Relaxed structures: R-3m KLaO2(10-14) on Fm-3m ZrO2(110)

2 cells of KLaO2(10-14) on 3 of ZrO2(110), with [1-210] along [1-10]; the film is strained by +1.6% and −3.0% in the plane and +0.6% along its normal. The learned potential PET-MAD placed the film on the substrate, for up to three pairs of terminations. DFT then relaxed up to 6 Å on each side of the interface, with the rest of the substrate held and the rest of the film rigid, and the same atoms of each slab alone.

The interface (14 K, 14 La, 94 O and 33 Zr atoms), relaxed in r2SCAN+rVV10:
155
Lattice="3.5926 0 0 0 15.2422 0 0 0 50.4" pbc="T T F"
O 1.797 1.227 7.005
O 1.796 3.863 7.004
O 1.797 6.308 7.005
O 1.796 8.944 7.004
O 1.797 11.389 7.005
O 1.796 14.024 7.004
Zr 0.001 5.079 7.268
Zr 0.001 10.16 7.268
Zr 0.001 15.24 7.268
Zr 1.798 2.539 8.658
Zr 1.798 7.62 8.658
Zr 1.798 12.7 8.658
O 0.001 1.272 8.841
O 0.002 3.796 8.84
O 0.001 6.353 8.841
O 0.002 8.877 8.84
O 0.001 11.434 8.841
O 0.002 13.957 8.84
O 1.797 1.271 10.635
O 1.797 3.819 10.635
O 1.797 6.352 10.635
O 1.797 8.9 10.635
O 1.797 11.432 10.635
O 1.797 13.981 10.635
Zr 0 0 10.708
Zr 0 5.081 10.708
Zr 0 10.162 10.708
O 0 1.27 12.423
Zr 1.796 2.54 12.423
O 0 3.811 12.423
O 0 6.351 12.423
Zr 1.796 7.621 12.423
O 0 8.891 12.423
O 0 11.432 12.423
Zr 1.796 12.702 12.423
O 0 13.972 12.423
Zr 0 0 14.22
O 1.796 1.27 14.22
O 1.796 3.811 14.22
Zr 0 5.081 14.22
O 1.796 6.351 14.22
O 1.796 8.891 14.22
Zr 0 10.161 14.22
O 1.796 11.432 14.22
O 1.796 13.972 14.22
O 0 1.27 16.016
Zr 1.796 2.54 16.016
O 0 3.811 16.016
O 0 6.351 16.016
Zr 1.796 7.621 16.016
O 0 8.891 16.016
O 0 11.432 16.016
Zr 1.796 12.702 16.016
O 0 13.972 16.016
Zr 0 0 17.812
O 1.796 1.27 17.812
O 1.796 3.811 17.812
Zr 0 5.081 17.812
O 1.796 6.351 17.812
O 1.796 8.891 17.812
Zr 0 10.161 17.812
O 1.796 11.432 17.812
O 1.796 13.972 17.812
O 0 1.27 19.609
Zr 1.796 2.54 19.609
O 0 3.811 19.609
O 0 6.351 19.609
Zr 1.796 7.621 19.609
O 0 8.891 19.609
O 0 11.432 19.609
Zr 1.796 12.702 19.609
O 0 13.972 19.609
Zr 3.592 0.028 21.361
O 1.796 1.408 21.393
O 1.796 3.994 21.368
Zr 0 5.122 21.368
O 1.795 6.56 21.445
O 1.796 9.076 21.438
Zr 0 10.166 21.377
O 1.796 11.6 21.402
O 1.796 14.127 21.408
O 0.001 3.627 23.109
O 0 1.14 23.197
O 3.592 6.232 23.222
O 3.592 11.32 23.185
Zr 1.796 12.698 23.218
O 0 13.859 23.226
Zr 1.797 2.452 23.27
O 0 8.776 23.305
Zr 1.796 7.625 23.401
Zr 0.003 4.893 24.783
O 1.798 3.824 24.881
Zr 0.001 10.268 24.941
Zr 0.001 15.209 24.931
O 1.796 1.262 25.036
O 1.795 11.558 24.96
O 1.797 14.038 24.999
O 1.795 6.336 25.062
O 1.796 9.063 25.179
O 0.002 4.672 26.909
O 0 11.28 26.995
La 1.795 12.933 27.032
O 0.001 14.763 27.064
K 1.798 2.521 27.154
La 1.798 6.223 27.408
K 1.798 9.541 27.777
O 0.002 7.632 27.927
O 1.798 13.545 29.593
La 0.001 15.163 29.772
O 1.798 5.896 29.914
K 0.004 3.79 30.026
O 1.799 1.51 30.093
K 0.003 11.377 30.108
La 0.001 7.515 30.23
O 1.798 9.212 30.4
O 0.003 0.149 32.545
O 0.003 7.77 32.545
La 1.798 1.777 32.741
K 1.799 5.59 32.743
La 1.798 9.398 32.741
K 1.799 13.211 32.743
O 0.001 3.407 32.937
O 0.001 11.028 32.937
O 1.8 2.005 35.197
O 1.8 9.626 35.197
La 0.002 3.633 35.393
K 0.002 7.446 35.395
La 0.002 11.254 35.393
K 0.002 15.068 35.395
O 1.797 5.263 35.589
O 1.797 12.884 35.589
O 0.003 3.862 37.849
O 0.003 11.483 37.849
K 1.799 1.682 38.047
La 1.798 5.489 38.045
K 1.799 9.303 38.047
La 1.798 13.111 38.045
O 0.001 7.119 38.241
O 0.001 14.741 38.241
O 1.799 5.696 40.481
O 1.799 13.317 40.481
K 0.003 3.532 40.669
La 0 7.308 40.719
K 0.003 11.153 40.669
La 0 14.93 40.719
O 1.798 1.339 40.923
O 1.798 8.96 40.923
O 0.004 7.553 43.086
O 0.004 15.174 43.086
La 1.798 1.62 43.278
O 0.001 3.115 43.336
La 1.798 9.241 43.278
O 0.001 10.736 43.336
K 1.803 5.319 43.425
K 1.803 12.94 43.425

The strained slab of R-3m KLaO2(10-14) alone (14 K, 14 La and 28 O atoms), relaxed in r2SCAN+rVV10:
56
Lattice="3.5926 0 0 0 15.2422 0 0 0 30.24" pbc="T T F"
K 1.802 1.926 7.119
K 1.801 9.547 7.119
O 0.004 4.128 7.178
La 1.8 5.634 7.247
O 0.004 11.749 7.177
La 1.8 13.255 7.247
O 0.004 7.305 7.408
O 0.004 14.926 7.408
O 1.8 5.905 9.584
O 1.8 13.526 9.584
La 0.004 7.567 9.802
La 0.004 15.188 9.802
K 0.005 3.732 9.862
K 0.005 11.353 9.861
O 1.801 1.551 10.017
O 1.801 9.172 10.017
O 0.005 0.138 12.283
O 0.005 7.759 12.283
La 1.8 1.766 12.479
K 1.801 5.579 12.481
La 1.8 9.386 12.479
K 1.801 13.2 12.481
O 0.003 3.395 12.675
O 0.003 11.017 12.675
O 1.802 1.994 14.935
O 1.802 9.615 14.935
La 0.004 3.622 15.131
K 0.004 7.435 15.133
La 0.004 11.243 15.131
K 0.004 15.056 15.133
O 1.799 5.252 15.327
O 1.799 12.873 15.327
O 0.005 3.85 17.587
O 0.005 11.471 17.587
K 1.801 1.671 17.785
La 1.8 5.478 17.783
K 1.801 9.292 17.785
La 1.8 13.099 17.783
O 0.003 7.108 17.979
O 0.003 14.729 17.979
O 1.801 5.685 20.219
O 1.801 13.306 20.219
K 0.005 3.52 20.407
K 0.005 11.142 20.407
La 0.002 7.297 20.457
La 0.002 14.918 20.457
O 1.8 1.328 20.661
O 1.8 8.949 20.661
O 0.006 7.541 22.824
O 0.006 15.162 22.824
La 1.8 1.609 23.016
La 1.8 9.23 23.016
O 0.003 3.104 23.074
O 0.003 10.725 23.074
K 1.805 5.308 23.162
K 1.805 12.929 23.162
